Relaxed structures: P6/mmm TiB2(0001) on P212121 GeF2(101)

6 cells of TiB2(0001) on 1 of GeF2(101), with [1-100] along [010]; the film is strained by +0.1% and −2.9% in the plane and +0.4% along its normal. The learned potential PET-MAD placed the film on the substrate, for up to three pairs of terminations. DFT then relaxed up to 6 Å on each side of the interface, with the rest of the substrate held and the rest of the film rigid, and the same atoms of each slab alone.

The interface (48 B, 40 F, 20 Ge and 24 Ti atoms), relaxed in r2SCAN+rVV10:
132
Lattice="5.0903 0 0 0 9.093 0 0 0 44.8" pbc="T T F"
Ge 0.007 3.523 6.748
F 4.623 0.706 7.005
F 0.475 5.229 7.157
Ge 2.62 6.536 7.629
F 1.383 7.963 7.654
F 1.406 2.871 7.848
F 3.951 3.509 8.343
Ge 0.082 0.146 8.598
F 3.936 7.738 8.559
F 2.955 1.248 9.305
F 2.127 6.017 9.307
Ge 2.575 2.972 9.626
Ge 0.005 5.764 10.738
F 4.619 2.81 10.974
F 0.432 7.471 11.213
Ge 2.527 8.628 11.692
F 1.366 1.017 11.772
F 1.195 5.09 12.055
F 3.74 5.878 12.331
F 3.895 0.846 12.6
Ge 5.051 2.349 12.699
F 3.017 3.438 13.124
F 2.073 8.157 13.435
Ge 2.585 5.166 13.658
Ge 0.04 7.941 14.585
F 4.619 4.95 14.808
F 0.472 0.576 15.118
Ge 2.506 1.665 15.544
F 1.35 3.168 15.642
F 1.195 7.229 15.911
F 3.74 8.017 16.188
F 3.895 2.985 16.457
Ge 5.051 4.488 16.556
F 3.017 5.577 16.981
F 2.073 1.203 17.292
Ge 2.585 7.305 17.515
Ge 0.04 0.987 18.441
F 4.619 7.089 18.664
F 0.472 2.715 18.975
Ge 2.506 3.804 19.401
F 1.35 5.307 19.499
F 1.195 0.275 19.768
F 3.649 1.297 19.988
Ge 5.053 6.789 20.429
F 3.83 5.308 20.531
F 3.319 7.888 20.812
F 1.988 3.346 21.163
Ge 2.91 0.5 21.549
F 4.631 0.661 22.238
Ge 0.173 3.077 22.212
F 0.786 5.021 22.93
Ge 2.43 5.92 22.953
F 1.137 2.454 23.54
F 3.261 4.452 23.462
Ge 2.165 0.184 24.813
Ge 4.45 8.163 24.853
F 1.938 6.26 25.637
F 4.515 2.195 25.702
F 1.913 3.576 25.744
F 4.466 4.95 25.732
Ti 3.643 0.537 26.929
Ti 1.087 2.023 26.907
Ti 3.612 6.523 26.9
Ti 1.071 8.018 26.882
Ti 3.614 3.516 26.971
Ti 1.059 5.003 26.974
B 0.227 0.482 28.465
B 1.928 0.482 28.477
B 2.774 1.996 28.488
B 4.484 2.003 28.536
B 0.231 3.508 28.505
B 1.934 3.514 28.547
B 2.774 5.035 28.497
B 4.476 5.031 28.543
B 1.93 6.546 28.513
B 0.223 6.552 28.477
B 2.764 8.062 28.466
B 4.469 8.063 28.474
Ti 3.623 0.481 30.113
Ti 1.081 1.993 30.121
Ti 3.622 3.515 30.127
Ti 1.078 5.035 30.124
Ti 3.624 6.558 30.115
Ti 1.076 8.065 30.111
B 0.226 0.486 31.74
B 1.929 0.486 31.74
B 2.771 2.002 31.74
B 4.474 2.001 31.74
B 0.226 3.518 31.74
B 1.929 3.517 31.74
B 2.771 5.033 31.74
B 4.474 5.032 31.74
B 0.226 6.548 31.74
B 1.929 6.548 31.74
B 2.771 8.064 31.74
B 4.474 8.063 31.74
Ti 3.623 0.486 33.356
Ti 1.078 2.001 33.356
Ti 3.623 3.517 33.356
Ti 1.078 5.032 33.356
Ti 3.623 6.548 33.356
Ti 1.078 8.063 33.356
B 0.226 0.485 34.961
B 1.929 0.485 34.96
B 2.771 2.001 34.961
B 4.474 2.001 34.96
B 0.226 3.516 34.961
B 1.929 3.516 34.96
B 2.771 5.032 34.961
B 4.474 5.032 34.96
B 0.226 6.547 34.961
B 1.929 6.547 34.96
B 2.771 8.063 34.961
B 4.474 8.062 34.96
Ti 3.621 0.483 36.603
Ti 1.076 1.998 36.603
Ti 3.621 3.514 36.603
Ti 1.076 5.029 36.603
Ti 3.621 6.545 36.603
Ti 1.076 8.06 36.603
B 0.225 0.484 38.124
B 1.925 0.482 38.123
B 2.77 1.999 38.124
B 4.471 1.998 38.123
B 0.225 3.515 38.124
B 1.925 3.513 38.123
B 2.77 5.03 38.124
B 4.471 5.029 38.123
B 0.225 6.546 38.124
B 1.925 6.544 38.123
B 2.77 8.061 38.124
B 4.471 8.06 38.123

The strained slab of P6/mmm TiB2(0001) alone (48 B and 24 Ti atoms), relaxed in r2SCAN+rVV10:
72
Lattice="5.0903 0 0 0 9.093 0 0 0 25.6" pbc="T T F"
Ti 3.5 0.749 7.223
Ti 0.955 2.265 7.223
Ti 3.5 3.78 7.223
Ti 0.955 5.296 7.223
Ti 3.5 6.811 7.223
Ti 0.955 8.327 7.223
B 0.102 0.749 8.773
B 1.808 0.749 8.773
B 2.647 2.265 8.773
B 4.353 2.265 8.773
B 0.102 3.78 8.773
B 1.808 3.78 8.773
B 2.647 5.296 8.773
B 4.353 5.296 8.773
B 0.102 6.811 8.773
B 1.808 6.811 8.773
B 2.647 8.327 8.773
B 4.353 8.327 8.773
Ti 3.5 0.749 10.395
Ti 0.955 2.265 10.395
Ti 3.5 3.78 10.395
Ti 0.955 5.296 10.395
Ti 3.5 6.811 10.395
Ti 0.955 8.327 10.395
B 0.104 0.75 12.017
B 1.807 0.749 12.017
B 2.649 2.265 12.017
B 4.352 2.264 12.017
B 0.104 3.78 12.017
B 1.807 3.78 12.017
B 2.649 5.296 12.017
B 4.352 5.295 12.017
B 0.104 6.811 12.017
B 1.807 6.811 12.017
B 2.649 8.327 12.017
B 4.352 8.326 12.017
Ti 3.5 0.749 13.633
Ti 0.955 2.264 13.633
Ti 3.5 3.78 13.633
Ti 0.955 5.295 13.633
Ti 3.5 6.811 13.633
Ti 0.955 8.326 13.633
B 0.103 0.748 15.238
B 1.806 0.748 15.238
B 2.649 2.264 15.238
B 4.351 2.264 15.238
B 0.103 3.779 15.238
B 1.806 3.779 15.238
B 2.649 5.295 15.238
B 4.351 5.295 15.238
B 0.103 6.81 15.238
B 1.806 6.81 15.238
B 2.649 8.326 15.238
B 4.351 8.325 15.238
Ti 3.499 0.746 16.88
Ti 0.953 2.261 16.88
Ti 3.499 3.777 16.88
Ti 0.953 5.292 16.88
Ti 3.499 6.808 16.88
Ti 0.953 8.323 16.88
B 0.102 0.747 18.401
B 1.803 0.745 18.4
B 2.648 2.262 18.401
B 4.348 2.261 18.4
B 0.102 3.778 18.401
B 1.803 3.776 18.4
B 2.648 5.293 18.401
B 4.348 5.292 18.4
B 0.102 6.809 18.401
B 1.803 6.807 18.4
B 2.648 8.324 18.401
B 4.348 8.323 18.4
